Relaxed structures from a DFT study of Te on Se's site in free-standing monolayer GaSe

They can include metastable forms and reference structures, such as a clean host or a free molecule. Learned potentials proposed many of the starting structures, and made any amorphous part.

A slab (Ga72Se71Te, charge +1, net moment 1 μB), relaxed in HSE06:
144
Lattice="22.6561 0 0 -11.328 19.6207 0 0 0 21" pbc="T T F"
Se 3.776 2.175 8.01
Se 7.555 2.172 7.977
Se 11.328 2.17 7.969
Se 15.095 2.161 7.974
Se 18.891 2.156 8.019
Se 1.907 5.433 8.003
Se 5.67 5.443 7.978
Se 9.439 5.443 7.969
Se 13.203 5.439 7.963
Se -3.77 8.737 8.049
Se 0.018 8.718 7.989
Se 3.785 8.716 7.973
Se 7.554 8.715 7.969
Se 11.324 8.715 7.961
Se 15.093 8.724 7.976
Se -5.662 12 7.962
Se -1.88 11.997 7.97
Se 1.895 11.988 7.974
Se 5.667 11.986 7.969
Se 9.441 11.986 7.968
Se 13.215 11.991 7.964
Se -7.549 15.258 7.975
Se -3.773 15.258 7.977
Se 0.005 15.257 7.974
Se 3.78 15.255 7.977
Se 7.554 15.254 7.975
Se 11.33 15.256 7.978
Se -9.44 18.527 8.01
Se -5.665 18.528 7.989
Se -1.887 18.525 7.977
Se 1.89 18.522 7.975
Se 5.669 18.52 7.983
Se 9.452 18.523 8.006
Se 0.019 2.163 8.055
Se -1.864 5.428 8.089
Se 16.98 5.435 8.069
Ga 16.976 3.209 9.137
Ga 5.679 3.267 9.14
Ga 9.442 3.264 9.125
Ga 13.204 3.259 9.125
Ga -3.773 6.545 9.111
Ga 3.802 6.546 9.139
Ga 7.556 6.538 9.127
Ga 11.314 6.541 9.121
Ga 15.046 6.555 9.126
Ga -1.842 9.842 9.136
Ga 1.918 9.819 9.135
Ga 5.675 9.81 9.126
Ga 9.438 9.808 9.122
Ga 13.19 9.821 9.122
Ga 16.955 9.845 9.126
Ga -3.773 13.084 9.129
Ga 0.014 13.085 9.131
Ga 3.786 13.076 9.129
Ga 7.554 13.073 9.125
Ga 11.325 13.075 9.126
Ga 15.097 13.082 9.124
Ga -5.662 16.346 9.135
Ga -1.882 16.347 9.131
Ga 1.893 16.342 9.13
Ga 5.668 16.335 9.134
Ga 9.441 16.329 9.139
Ga 13.219 16.334 9.139
Ga -3.772 19.615 9.135
Ga 0.002 19.612 9.129
Ga 3.775 19.596 9.136
Ga 20.778 3.214 9.186
Ga 1.915 3.267 9.193
Ga 0.06 6.556 9.153
Ga -7.546 19.611 9.157
Ga 7.554 19.577 9.158
Ga 11.335 19.586 9.193
Ga 16.951 3.21 11.597
Ga 20.726 3.243 11.646
Ga 1.962 3.294 11.649
Ga 5.701 3.269 11.595
Ga 9.448 3.265 11.582
Ga 13.197 3.259 11.582
Ga 7.561 6.541 11.584
Ga 11.314 6.543 11.578
Ga -3.788 6.565 11.622
Ga 0.063 6.565 11.609
Ga 3.815 6.564 11.595
Ga 15.042 6.557 11.586
Ga -1.845 9.847 11.592
Ga 1.919 9.823 11.592
Ga 5.678 9.815 11.583
Ga 9.439 9.807 11.579
Ga 13.189 9.82 11.578
Ga 16.952 9.85 11.583
Ga -3.772 13.084 11.586
Ga 0.014 13.086 11.588
Ga 3.786 13.076 11.586
Ga 7.552 13.066 11.582
Ga 11.325 13.07 11.583
Ga 15.1 13.076 11.581
Ga -5.659 16.342 11.591
Ga -1.881 16.346 11.587
Ga 1.892 16.341 11.588
Ga 5.665 16.33 11.592
Ga 9.431 16.309 11.596
Ga 13.229 16.314 11.595
Ga -7.538 19.607 11.613
Ga -3.766 19.614 11.592
Ga 0.001 19.611 11.586
Ga 3.77 19.594 11.593
Ga 7.547 19.574 11.613
Ga 11.335 19.533 11.651
Se 7.578 2.173 12.748
Se 11.328 2.172 12.742
Se 9.445 5.446 12.737
Se 13.197 5.441 12.742
Se 16.965 5.443 12.657
Se -1.892 5.478 12.684
Se 5.684 5.451 12.749
Se 7.559 8.718 12.738
Se 11.325 8.715 12.739
Se 15.089 8.728 12.729
Se -3.783 8.756 12.676
Se -5.665 12 12.748
Se 1.896 11.994 12.746
Se 5.669 11.985 12.742
Se 9.442 11.981 12.737
Se 13.216 11.986 12.74
Se -7.538 15.237 12.748
Se 7.544 15.234 12.75
Se 11.331 15.239 12.746
Se -3.768 15.254 12.742
Se 0.004 15.257 12.744
Se 3.775 15.251 12.744
Se -1.88 18.522 12.743
Se 1.884 18.519 12.745
Se 3.838 2.172 12.77
Se 15.071 2.162 12.751
Se 18.829 2.154 12.758
Se 1.936 5.489 12.775
Se 0.018 8.737 12.752
Se 3.797 8.735 12.752
Se -1.881 12.003 12.75
Se -9.407 18.473 12.769
Se -5.647 18.517 12.752
Se 5.651 18.508 12.759
Se 9.419 18.47 12.773
Te 0.018 2.164 13.039

A slab (Ga72Se71Te, charge +2), relaxed in HSE06:
144
Lattice="22.6561 0 0 -11.328 19.6207 0 0 0 21" pbc="T T F"
Se 18.892 2.148 8.047
Se 3.78 2.175 8.014
Se 7.56 2.177 8.012
Se 11.33 2.171 7.977
Se 15.086 2.156 7.986
Se 1.916 5.429 7.993
Se 5.672 5.443 7.988
Se 9.445 5.443 7.984
Se 13.197 5.437 7.976
Se 0.026 8.724 7.988
Se 3.788 8.715 7.959
Se 7.558 8.712 7.985
Se 11.327 8.713 7.963
Se 15.088 8.729 7.989
Se -5.661 12.006 7.959
Se -1.88 12.006 7.961
Se 1.894 11.99 7.959
Se 5.667 11.985 7.977
Se 9.447 11.983 7.983
Se 13.219 11.989 7.963
Se -7.546 15.255 7.991
Se -3.771 15.257 7.983
Se 0.006 15.258 7.979
Se 3.78 15.258 7.98
Se 7.556 15.257 7.981
Se 11.335 15.257 7.994
Se -9.438 18.529 8.019
Se -5.665 18.528 8.027
Se -1.881 18.526 8.007
Se 1.892 18.524 7.979
Se 5.667 18.52 7.974
Se 9.456 18.522 7.992
Se 0.03 2.156 8.052
Se -1.858 5.427 8.109
Se 16.972 5.436 8.097
Se -3.772 8.745 8.065
Ga 16.966 3.202 9.136
Ga 9.455 3.27 9.145
Ga 13.198 3.259 9.141
Ga 7.56 6.535 9.137
Ga 11.314 6.548 9.138
Ga -3.771 6.55 9.109
Ga 0.08 6.56 9.139
Ga 3.803 6.552 9.138
Ga 15.032 6.562 9.132
Ga 1.931 9.827 9.126
Ga 5.669 9.806 9.123
Ga 9.446 9.803 9.128
Ga 13.182 9.826 9.131
Ga -1.834 9.856 9.125
Ga 16.949 9.858 9.125
Ga -3.771 13.083 9.132
Ga 0.019 13.083 9.127
Ga 3.779 13.077 9.123
Ga 7.555 13.074 9.122
Ga 11.335 13.072 9.129
Ga 15.098 13.075 9.131
Ga -9.433 16.338 9.145
Ga -5.658 16.335 9.147
Ga -1.879 16.338 9.14
Ga 1.893 16.345 9.132
Ga 5.666 16.34 9.133
Ga 9.441 16.336 9.138
Ga 0.013 19.618 9.144
Ga 3.778 19.587 9.143
Ga 3.775 -0.001 9.17
Ga 20.794 3.205 9.179
Ga 1.922 3.269 9.193
Ga 5.673 3.272 9.154
Ga -3.766 19.617 9.154
Ga 7.555 19.553 9.157
Ga 11.331 19.58 9.194
Ga 16.941 3.204 11.605
Ga 20.741 3.234 11.648
Ga 1.969 3.295 11.65
Ga 5.695 3.274 11.612
Ga 9.46 3.271 11.604
Ga 13.191 3.26 11.597
Ga 7.564 6.538 11.598
Ga 11.314 6.548 11.595
Ga -3.787 6.572 11.616
Ga 0.081 6.567 11.603
Ga 3.816 6.571 11.593
Ga 15.028 6.564 11.598
Ga 1.933 9.832 11.583
Ga 5.673 9.811 11.583
Ga 9.447 9.802 11.588
Ga 13.181 9.825 11.587
Ga -1.837 9.86 11.587
Ga 16.945 9.863 11.588
Ga -3.771 13.083 11.589
Ga 0.019 13.084 11.584
Ga 3.779 13.077 11.583
Ga 7.552 13.068 11.583
Ga 11.335 13.067 11.589
Ga 15.1 13.07 11.589
Ga -5.654 16.332 11.607
Ga -1.878 16.337 11.599
Ga 1.891 16.344 11.592
Ga 5.662 16.336 11.593
Ga 9.431 16.317 11.596
Ga 13.233 16.318 11.605
Ga 7.548 19.549 11.611
Ga -7.546 19.616 11.629
Ga -3.761 19.616 11.615
Ga 0.013 19.617 11.602
Ga 3.773 19.586 11.6
Ga 11.329 19.528 11.651
Se 16.965 5.444 12.635
Se -1.882 5.478 12.649
Se 18.834 2.147 12.728
Se 0.026 8.742 12.731
Se 7.558 8.72 12.735
Se 15.087 8.735 12.732
Se -3.779 8.764 12.654
Se 1.896 11.993 12.749
Se 5.666 11.986 12.73
Se 9.443 11.981 12.729
Se 7.544 15.236 12.742
Se 11.33 15.241 12.739
Se 0.009 15.251 12.746
Se 3.776 15.25 12.738
Se -5.651 18.516 12.749
Se -1.873 18.519 12.744
Se 3.835 2.177 12.788
Se 7.579 2.18 12.751
Se 11.332 2.172 12.769
Se 15.068 2.157 12.756
Se 9.447 5.449 12.755
Se 13.195 5.441 12.758
Se 1.941 5.49 12.775
Se 5.679 5.457 12.755
Se 3.796 8.736 12.758
Se 11.327 8.717 12.76
Se -5.661 12.004 12.76
Se -1.877 12.007 12.753
Se 13.219 11.986 12.755
Se -7.539 15.233 12.752
Se -3.764 15.248 12.755
Se -9.412 18.478 12.777
Se 1.89 18.517 12.758
Se 5.653 18.507 12.772
Se 9.42 18.469 12.789
Te 0.027 2.161 13.041

A slab (Ga72Se71Te, charge -1, net moment 1 μB), relaxed in r2SCAN+rVV10:
144
Lattice="22.5035 0 0 -11.2517 19.4886 0 0 0 21" pbc="T T F"
Se 1.848 5.487 7.847
Se 3.798 2.107 7.854
Se 7.524 2.155 7.903
Se 11.271 2.163 7.914
Se 15.028 2.168 7.938
Se 5.615 5.407 7.904
Se 9.378 5.413 7.906
Se 13.135 5.414 7.925
Se 16.888 5.418 7.94
Se -3.745 8.663 7.937
Se -0.008 8.669 7.938
Se 3.753 8.687 7.9
Se 7.501 8.663 7.906
Se 11.257 8.664 7.916
Se 15.01 8.662 7.931
Se -5.619 11.914 7.936
Se -1.873 11.919 7.932
Se 1.877 11.921 7.923
Se 5.633 11.928 7.913
Se 9.38 11.916 7.924
Se 13.131 11.916 7.93
Se -7.497 15.163 7.936
Se -3.742 15.156 7.932
Se 0.009 15.163 7.931
Se 3.766 15.17 7.933
Se 7.516 15.18 7.937
Se 11.26 15.165 7.939
Se -5.623 18.397 7.939
Se -1.865 18.402 7.924
Se 1.894 18.413 7.934
Se 18.807 2.183 8.017
Se -1.875 5.4 8
Se -9.387 18.416 8
Se 5.656 18.424 7.964
Se 9.419 18.447 8.017
Se 0.091 2.22 8.058
Ga 3.765 0.019 9.106
Ga 7.508 0.003 9.077
Ga 11.259 0.003 9.081
Ga 15.018 0.008 9.103
Ga 5.607 3.232 9.053
Ga 9.382 3.242 9.066
Ga 13.139 3.245 9.082
Ga 16.895 3.258 9.118
Ga -3.75 6.505 9.116
Ga 0.024 6.5 9.103
Ga 3.725 6.488 9.051
Ga 7.489 6.489 9.058
Ga 11.248 6.494 9.071
Ga 15.008 6.495 9.091
Ga -5.618 9.747 9.093
Ga 1.881 9.748 9.075
Ga 9.373 9.742 9.071
Ga 13.13 9.746 9.083
Ga -1.87 9.755 9.097
Ga 5.622 9.751 9.065
Ga -7.495 12.999 9.092
Ga -3.74 12.999 9.096
Ga 0.005 12.998 9.089
Ga 3.757 12.998 9.08
Ga 7.504 13.005 9.081
Ga 11.254 12.999 9.089
Ga -9.369 16.238 9.114
Ga -5.613 16.241 9.097
Ga -1.868 16.242 9.089
Ga 1.886 16.247 9.09
Ga 5.64 16.25 9.103
Ga 9.394 16.253 9.116
Ga 18.777 0.014 9.155
Ga 0.041 0.067 9.208
Ga -1.802 3.251 9.207
Ga 2.076 3.366 9.16
Ga 3.758 0.022 11.542
Ga 7.503 0.007 11.509
Ga 11.251 0.004 11.513
Ga 15 0.001 11.535
Ga 5.584 3.248 11.48
Ga 9.366 3.244 11.498
Ga 13.117 3.246 11.513
Ga 16.854 3.248 11.547
Ga -3.765 6.519 11.544
Ga 0.023 6.488 11.54
Ga 3.727 6.454 11.477
Ga 7.492 6.491 11.489
Ga 11.243 6.494 11.503
Ga 15.001 6.495 11.522
Ga -1.878 9.748 11.529
Ga 1.883 9.741 11.507
Ga 5.616 9.735 11.496
Ga 9.37 9.738 11.502
Ga 13.123 9.742 11.515
Ga -5.627 9.75 11.524
Ga -7.497 12.989 11.523
Ga -3.743 12.996 11.526
Ga 0.003 12.992 11.52
Ga 3.753 12.989 11.512
Ga 7.493 12.984 11.511
Ga 11.251 12.992 11.521
Ga -9.364 16.218 11.542
Ga -5.622 16.236 11.529
Ga -1.873 16.242 11.52
Ga 1.875 16.24 11.522
Ga 5.626 16.237 11.535
Ga 9.365 16.22 11.545
Ga 18.753 0 11.586
Ga 1.86 3.226 11.596
Ga 20.607 3.254 11.647
Ga 11.246 19.47 11.647
Se 5.625 5.414 12.642
Se 3.754 8.648 12.648
Se 3.798 2.162 12.73
Se 7.496 2.174 12.65
Se 11.242 2.169 12.668
Se 14.97 2.167 12.694
Se 18.687 2.167 12.745
Se 1.893 5.444 12.724
Se 9.37 5.414 12.656
Se 13.116 5.415 12.668
Se 16.863 5.424 12.7
Se -1.893 5.472 12.712
Se -3.763 8.684 12.701
Se 0.006 8.676 12.677
Se 7.499 8.655 12.655
Se 11.243 8.657 12.666
Se 14.997 8.664 12.677
Se -5.623 11.912 12.684
Se -1.87 11.917 12.689
Se 1.88 11.909 12.671
Se 5.624 11.898 12.667
Se 9.373 11.9 12.667
Se 13.126 11.904 12.676
Se -7.489 15.137 12.699
Se 7.487 15.129 12.693
Se 11.254 15.141 12.698
Se -3.741 15.158 12.689
Se 0.001 15.157 12.68
Se 3.747 15.15 12.68
Se 9.344 18.347 12.744
Se -9.336 18.363 12.711
Se -5.609 18.401 12.678
Se -1.872 18.41 12.672
Se 1.867 18.405 12.681
Se 5.607 18.395 12.709
Te -0.078 2.122 13.153

A slab (Ga72Se71Te, charge -1, net moment 1 μB), relaxed in r2SCAN+rVV10:
144
Lattice="22.5035 0 0 -11.2517 19.4886 0 0 0 21" pbc="T T F"
Se 3.74 2.17 8.03
Se 7.497 2.167 7.996
Se 11.248 2.166 7.99
Se 14.999 2.167 7.995
Se 18.755 2.17 8.031
Se -1.877 5.41 8.031
Se 1.869 5.41 8.031
Se 5.62 5.415 8.002
Se 9.372 5.416 7.991
Se 13.124 5.416 7.991
Se 16.876 5.415 8.002
Se -3.753 8.664 7.995
Se -0.004 8.657 8.015
Se 3.745 8.665 7.996
Se 7.496 8.664 7.991
Se 11.248 8.664 7.985
Se 14.999 8.664 7.991
Se -5.628 11.913 7.99
Se -1.878 11.911 8
Se 1.871 11.911 8.001
Se 5.621 11.913 7.991
Se 9.372 11.914 7.991
Se 13.123 11.913 7.991
Se -7.504 15.162 7.996
Se -3.756 15.162 8
Se -0.004 15.16 7.997
Se 3.748 15.162 8
Se 7.496 15.162 7.996
Se 11.248 15.163 8.002
Se -9.385 18.414 8.03
Se -5.636 18.412 8.014
Se -1.881 18.409 8
Se 1.874 18.409 8
Se 5.628 18.412 8.014
Se 9.377 18.413 8.03
Se -0.004 2.168 8.089
Ga 9.374 3.25 9.149
Ga 13.122 3.25 9.148
Ga 11.248 6.5 9.147
Ga -5.63 9.749 9.148
Ga 5.622 9.749 9.149
Ga 9.374 9.746 9.147
Ga 13.122 9.746 9.146
Ga -7.504 12.994 9.149
Ga 7.496 12.994 9.149
Ga 3.746 0.004 9.19
Ga 7.498 0.005 9.162
Ga 11.248 0.004 9.159
Ga 14.998 0.005 9.162
Ga 18.75 0.004 9.19
Ga 1.886 3.26 9.216
Ga 5.629 3.252 9.165
Ga 16.866 3.252 9.165
Ga 20.61 3.259 9.216
Ga -0.004 6.498 9.191
Ga 3.751 6.505 9.165
Ga 7.499 6.5 9.157
Ga 14.997 6.5 9.156
Ga 18.744 6.505 9.165
Ga -1.882 9.746 9.162
Ga 1.874 9.747 9.162
Ga -3.755 12.994 9.159
Ga -0.004 12.996 9.157
Ga 3.748 12.995 9.159
Ga 11.248 12.993 9.157
Ga -5.631 16.241 9.162
Ga -1.879 16.243 9.157
Ga 1.871 16.243 9.157
Ga 5.624 16.242 9.162
Ga 9.37 16.237 9.165
Ga 13.126 16.237 9.164
Ga 11.247 19.475 9.216
Ga 3.753 -0.001 11.624
Ga 7.503 0 11.595
Ga 11.248 0.002 11.593
Ga 14.993 0 11.595
Ga 18.743 -0.001 11.625
Ga 1.943 3.293 11.648
Ga 5.649 3.257 11.596
Ga 9.383 3.254 11.582
Ga 13.113 3.254 11.581
Ga 16.846 3.256 11.596
Ga 20.552 3.292 11.647
Ga -0.004 6.506 11.625
Ga 3.765 6.52 11.597
Ga 7.502 6.502 11.591
Ga 11.248 6.498 11.58
Ga 14.994 6.502 11.591
Ga 18.731 6.52 11.596
Ga 9.372 9.748 11.58
Ga 13.124 9.748 11.58
Ga -1.879 9.753 11.595
Ga 1.872 9.754 11.596
Ga 5.63 9.755 11.582
Ga 16.866 9.755 11.581
Ga -3.754 12.995 11.593
Ga -0.004 12.994 11.59
Ga 3.746 12.995 11.594
Ga 7.495 12.984 11.582
Ga 11.248 12.989 11.591
Ga 15.001 12.984 11.582
Ga -5.624 16.24 11.595
Ga -1.88 16.244 11.59
Ga 1.872 16.244 11.59
Ga 5.617 16.24 11.595
Ga 9.364 16.217 11.596
Ga 13.132 16.217 11.596
Ga 11.247 19.409 11.648
Se 11.248 2.17 12.748
Se 9.378 5.418 12.744
Se 13.118 5.418 12.744
Se 7.501 8.668 12.745
Se 11.248 8.664 12.737
Se 14.995 8.668 12.744
Se -5.631 11.912 12.748
Se 5.624 11.912 12.748
Se 9.371 11.907 12.745
Se 13.125 11.907 12.744
Se -0.004 15.161 12.747
Se 3.804 2.17 12.782
Se 7.52 2.169 12.751
Se 14.975 2.169 12.751
Se 18.691 2.17 12.782
Se 5.633 5.423 12.757
Se 16.863 5.423 12.756
Se -1.91 5.466 12.782
Se 1.902 5.466 12.783
Se -3.767 8.684 12.751
Se -0.004 8.68 12.763
Se 3.759 8.684 12.751
Se -1.878 11.917 12.753
Se 1.871 11.917 12.754
Se -7.494 15.14 12.751
Se 7.487 15.14 12.751
Se 11.248 15.147 12.757
Se -3.75 15.159 12.753
Se 3.742 15.159 12.753
Se -9.353 18.358 12.782
Se -5.616 18.401 12.762
Se -1.875 18.406 12.753
Se 1.868 18.406 12.753
Se 5.608 18.401 12.763
Se 9.345 18.357 12.782
Te -0.005 2.169 13.015

A slab (Ga72Se71Te, charge -1, net moment 1 μB), relaxed in HSE06:
144
Lattice="22.6561 0 0 -11.328 19.6207 0 0 0 21" pbc="T T F"
Se 3.827 2.105 7.826
Se 1.849 5.534 7.819
Se 7.573 2.167 7.896
Se 11.347 2.176 7.907
Se 15.131 2.182 7.933
Se 5.651 5.441 7.885
Se 9.44 5.446 7.897
Se 13.223 5.449 7.916
Se 17.002 5.451 7.938
Se -3.774 8.72 7.934
Se -0.014 8.735 7.93
Se 3.775 8.745 7.892
Se 7.549 8.723 7.897
Se 11.33 8.722 7.908
Se 15.108 8.72 7.925
Se -5.661 11.993 7.931
Se -1.889 11.999 7.925
Se 1.889 12.005 7.914
Se 5.67 12.009 7.907
Se 9.443 11.998 7.917
Se 13.217 11.995 7.926
Se -7.552 15.264 7.936
Se -3.77 15.257 7.926
Se 0.008 15.266 7.924
Se 3.79 15.275 7.927
Se 7.567 15.284 7.934
Se 11.334 15.27 7.94
Se -5.659 18.513 7.935
Se -1.876 18.525 7.916
Se 1.907 18.536 7.928
Se 18.938 2.197 8.017
Se -1.889 5.433 7.995
Se -9.455 18.541 7.997
Se 5.695 18.549 7.958
Se 9.486 18.575 8.018
Se 0.104 2.242 8.064
Ga 5.626 3.252 9.031
Ga 9.441 3.26 9.049
Ga 3.74 6.515 9.028
Ga 7.534 6.53 9.037
Ga 5.655 9.815 9.048
Ga 3.791 0.016 9.089
Ga 7.559 0.002 9.062
Ga 11.335 0.002 9.067
Ga 15.12 0.006 9.091
Ga 18.904 0.014 9.145
Ga 13.227 3.266 9.068
Ga 17.012 3.276 9.106
Ga -3.774 6.545 9.105
Ga 0.022 6.547 9.084
Ga 11.321 6.536 9.055
Ga 15.108 6.537 9.077
Ga -5.66 9.811 9.08
Ga -1.886 9.822 9.084
Ga 1.893 9.815 9.059
Ga 9.433 9.807 9.055
Ga 13.214 9.81 9.069
Ga -7.55 13.085 9.081
Ga -3.769 13.085 9.082
Ga 0.004 13.085 9.074
Ga 3.781 13.086 9.066
Ga 7.554 13.093 9.068
Ga 11.327 13.087 9.078
Ga -5.654 16.347 9.086
Ga -9.436 16.352 9.107
Ga -1.882 16.352 9.075
Ga 1.897 16.356 9.077
Ga 5.677 16.361 9.091
Ga 9.455 16.367 9.107
Ga 0.043 0.078 9.202
Ga -1.803 3.269 9.2
Ga 2.137 3.415 9.156
Ga 7.554 0.009 11.519
Ga 11.325 0.002 11.524
Ga 15.101 0.001 11.547
Ga 5.608 3.271 11.481
Ga 9.427 3.263 11.504
Ga 13.203 3.267 11.523
Ga 0.023 6.531 11.547
Ga 3.746 6.486 11.477
Ga 7.536 6.531 11.493
Ga 11.316 6.536 11.51
Ga 15.1 6.539 11.533
Ga -5.666 9.815 11.535
Ga -1.889 9.814 11.54
Ga 1.896 9.806 11.515
Ga 5.65 9.8 11.503
Ga 9.43 9.802 11.51
Ga 13.209 9.807 11.525
Ga -7.55 13.077 11.536
Ga -3.771 13.083 11.538
Ga 0.003 13.08 11.53
Ga 3.776 13.076 11.523
Ga 7.542 13.07 11.524
Ga 11.325 13.078 11.534
Ga -5.66 16.347 11.542
Ga 5.663 16.347 11.548
Ga -1.886 16.353 11.531
Ga 1.888 16.35 11.532
Ga 3.782 0.024 11.552
Ga 18.878 0 11.6
Ga 1.866 3.243 11.609
Ga 16.966 3.27 11.559
Ga -3.788 6.56 11.557
Ga -9.43 16.331 11.559
Ga 9.426 16.328 11.56
Ga 20.749 3.275 11.665
Ga 11.322 19.605 11.667
Se 7.544 2.189 12.647
Se 5.658 5.448 12.641
Se 3.778 8.705 12.644
Se 3.824 2.174 12.737
Se 11.315 2.183 12.671
Se 15.07 2.182 12.698
Se 18.809 2.183 12.75
Se 9.428 5.449 12.653
Se -1.904 5.51 12.721
Se 1.903 5.483 12.728
Se 13.201 5.451 12.671
Se 16.975 5.46 12.704
Se -3.788 8.743 12.703
Se 0.005 8.734 12.678
Se 7.545 8.711 12.652
Se 11.318 8.715 12.666
Se 15.096 8.723 12.681
Se -5.663 11.991 12.689
Se -1.883 11.997 12.691
Se 1.892 11.989 12.675
Se 5.659 11.976 12.67
Se 9.433 11.977 12.672
Se 13.214 11.982 12.682
Se -7.539 15.24 12.704
Se 7.535 15.23 12.699
Se 11.328 15.241 12.705
Se -3.766 15.259 12.692
Se 0.001 15.26 12.683
Se 3.77 15.252 12.685
Se -9.398 18.489 12.722
Se -5.647 18.526 12.682
Se -1.886 18.534 12.677
Se 1.879 18.529 12.685
Se 5.643 18.518 12.716
Se 9.405 18.468 12.749
Te -0.096 2.128 13.181

A slab (Ga72Se71Te, charge -2), relaxed in r2SCAN+rVV10:
144
Lattice="22.5035 0 0 -11.2517 19.4886 0 0 0 21" pbc="T T F"
Se 7.59 2.136 7.825
Se 3.769 8.755 7.822
Se 3.781 2.148 7.869
Se 11.284 2.163 7.917
Se 15.012 2.161 7.936
Se 1.876 5.448 7.87
Se 5.662 5.434 7.877
Se 9.406 5.412 7.9
Se 13.148 5.413 7.928
Se 16.892 5.407 7.949
Se -3.741 8.653 7.941
Se 0 8.655 7.948
Se 7.514 8.687 7.899
Se 11.264 8.669 7.919
Se 15.013 8.662 7.937
Se -5.622 11.912 7.939
Se -1.874 11.912 7.93
Se 1.87 11.925 7.923
Se 5.64 11.939 7.916
Se 9.387 11.928 7.928
Se 13.133 11.918 7.937
Se -7.504 15.17 7.941
Se -3.748 15.157 7.93
Se 0.004 15.16 7.927
Se 3.755 15.168 7.934
Se 7.503 15.168 7.935
Se 11.254 15.173 7.949
Se -5.632 18.408 7.949
Se -1.864 18.394 7.923
Se 1.886 18.405 7.934
Se 0.015 2.174 7.969
Se 18.761 2.176 8.01
Se -1.859 5.382 8.008
Se -9.396 18.435 8.009
Se 5.634 18.41 7.96
Se 9.39 18.407 8.009
Ga 5.655 3.23 9.009
Ga 3.749 6.534 9.006
Ga 7.512 6.502 9.038
Ga 7.507 0.028 9.061
Ga 11.254 0.001 9.078
Ga 15.009 0.003 9.102
Ga 18.768 0.008 9.131
Ga 3.747 0.076 9.107
Ga 9.379 3.23 9.052
Ga 13.142 3.242 9.087
Ga 16.883 3.239 9.117
Ga -3.725 6.48 9.113
Ga 0.065 6.455 9.106
Ga 11.26 6.493 9.07
Ga 15.021 6.489 9.095
Ga -5.609 9.74 9.092
Ga -1.859 9.74 9.092
Ga 1.902 9.736 9.06
Ga 13.134 9.748 9.086
Ga 5.612 9.756 9.051
Ga 9.378 9.753 9.07
Ga -7.496 13.008 9.092
Ga -3.741 12.997 9.09
Ga 0.002 12.996 9.086
Ga 3.753 12.994 9.077
Ga 7.504 13.008 9.087
Ga 11.255 13.012 9.095
Ga -1.871 16.24 9.086
Ga 1.877 16.241 9.089
Ga 5.632 16.244 9.102
Ga 9.371 16.249 9.117
Ga -9.377 16.27 9.113
Ga -5.621 16.256 9.093
Ga 0 0.139 9.154
Ga -1.755 3.179 9.154
Ga 2.919 3.85 9.577
Ga 5.531 3.263 11.425
Ga 3.715 6.401 11.422
Ga 7.498 0.042 11.499
Ga 11.243 0.003 11.509
Ga 14.992 0 11.535
Ga 3.751 0.051 11.544
Ga 9.34 3.231 11.487
Ga 13.113 3.243 11.516
Ga 16.835 3.245 11.542
Ga -3.752 6.505 11.539
Ga 0.044 6.471 11.543
Ga 7.495 6.492 11.465
Ga 11.246 6.49 11.5
Ga 15.006 6.492 11.526
Ga -5.618 9.746 11.523
Ga -1.865 9.743 11.521
Ga 1.91 9.719 11.498
Ga 5.592 9.72 11.486
Ga 9.368 9.741 11.499
Ga 13.126 9.743 11.516
Ga -7.495 12.998 11.523
Ga -3.742 12.997 11.521
Ga 0.003 12.99 11.516
Ga 3.749 12.982 11.509
Ga 7.49 12.981 11.515
Ga 11.25 12.997 11.526
Ga -9.369 16.234 11.539
Ga -5.622 16.249 11.522
Ga -1.875 16.243 11.516
Ga 1.87 16.237 11.52
Ga 5.621 16.232 11.534
Ga 9.353 16.205 11.542
Ga 1.76 3.18 11.593
Ga 20.602 3.234 11.6
Ga 7.49 19.482 11.562
Ga 11.226 19.473 11.6
Se 5.632 5.417 12.603
Se 9.371 5.41 12.638
Se 7.495 8.659 12.637
Se 7.496 2.179 12.662
Se 11.233 2.17 12.658
Se 14.96 2.161 12.702
Se 18.669 2.162 12.722
Se -1.892 5.45 12.699
Se 13.118 5.415 12.671
Se 16.865 5.419 12.701
Se 3.76 8.647 12.66
Se -3.753 8.679 12.693
Se 0.01 8.678 12.663
Se 11.247 8.658 12.662
Se 15.001 8.665 12.677
Se -5.621 11.912 12.679
Se -1.872 11.914 12.68
Se 1.876 11.902 12.658
Se 5.621 11.89 12.657
Se 9.373 11.9 12.671
Se 13.13 11.906 12.677
Se -7.487 15.147 12.694
Se 3.739 15.146 12.678
Se 7.476 15.123 12.702
Se 11.251 15.144 12.701
Se -3.744 15.158 12.681
Se -0.002 15.156 12.678
Se 9.331 18.334 12.722
Se -9.353 18.374 12.699
Se -5.606 18.406 12.664
Se -1.881 18.41 12.659
Se 1.86 18.401 12.678
Se 5.598 18.389 12.703
Se 3.801 2.16 12.754
Se 1.896 5.459 12.753
Te -0.127 2.092 13.178
